Relaxed structures: Fm-3m Cu(111) on P63/mmc Ti2AlN(0001)

4 cells of Cu(111) on 3 of Ti2AlN(0001), with [1-10] along [1-100]; the film is strained by +2.1% and +2.1% in the plane and −1.4% along its normal. The learned potential PET-MAD placed the film on the substrate, for up to three pairs of terminations. DFT then relaxed up to 6 Å on each side of the interface, with the rest of the substrate held and the rest of the film rigid, and the same atoms of each slab alone.

The strained slab of Fm-3m Cu(111) alone (Cu24), relaxed in r2SCAN+rVV10:
24
Lattice="0 5.1531 0 -4.4627 -2.5765 0 0 0 23.04" pbc="T T F"
Cu -3.346 -1.115 6.493
Cu -1.115 0.173 6.493
Cu -3.346 1.461 6.493
Cu -1.115 2.75 6.493
Cu -2.603 0.173 8.486
Cu -0.372 1.461 8.486
Cu -2.603 2.749 8.486
Cu -0.372 4.038 8.486
Cu -4.101 0.157 10.503
Cu -1.87 1.445 10.503
Cu -4.101 2.733 10.503
Cu -1.87 4.021 10.503
Cu -3.361 -1.137 12.521
Cu -1.13 0.151 12.521
Cu -3.361 1.44 12.521
Cu -1.13 2.728 12.521
Cu -2.623 0.146 14.528
Cu -0.391 1.434 14.528
Cu -2.623 2.722 14.528
Cu -0.391 4.011 14.528
Cu -4.11 0.148 16.524
Cu -1.878 1.436 16.524
Cu -4.11 2.724 16.524
Cu -1.878 4.013 16.524

The interface (Al6Cu24N6Ti12), relaxed in r2SCAN+rVV10:
48
Lattice="0 5.1531 0 -4.4627 -2.5765 0 0 0 38.4" pbc="T T F"
Ti -4.462 -0.863 7.489
Ti -2.974 1.714 7.489
Ti -1.487 4.29 7.489
N -2.975 0.001 8.646
N 0 0.001 8.646
N -1.488 2.577 8.646
Ti -4.461 0.857 9.799
Ti -1.486 0.857 9.799
Ti -2.974 3.434 9.799
Al -1.488 -0.859 12.02
Al -2.975 1.718 12.02
Al 0 1.718 12.02
Ti -2.978 -1.716 14.24
Ti -1.487 0.859 14.241
Ti -0.006 3.435 14.24
N -2.979 -0.001 15.407
N -0.006 0.002 15.409
N -1.489 2.579 15.411
Ti -1.49 -0.854 16.582
Ti -2.983 1.716 16.551
Ti 0 1.716 16.583
Al -4.431 0.882 18.789
Al -1.552 0.928 18.8
Al -2.943 3.348 18.799
Cu -3.186 1.615 20.814
Cu -1.09 2.834 20.874
Cu -3.322 -0.876 20.965
Cu -0.952 0.187 20.982
Cu -2.536 2.886 22.929
Cu -0.239 4.085 22.942
Cu -2.486 0.298 22.962
Cu -0.309 1.558 22.977
Cu -3.995 0.255 24.985
Cu -1.783 1.569 24.982
Cu -4.009 2.834 24.969
Cu -1.764 4.132 24.965
Cu -3.267 -1.036 27.001
Cu -1.036 0.252 27.001
Cu -3.267 1.541 27.001
Cu -1.036 2.829 27.001
Cu -2.529 0.247 29.008
Cu -0.297 1.535 29.008
Cu -2.529 2.823 29.008
Cu -0.297 4.112 29.008
Cu -4.016 0.249 31.004
Cu -1.784 1.537 31.004
Cu -4.016 2.825 31.004
Cu -1.784 4.114 31.004
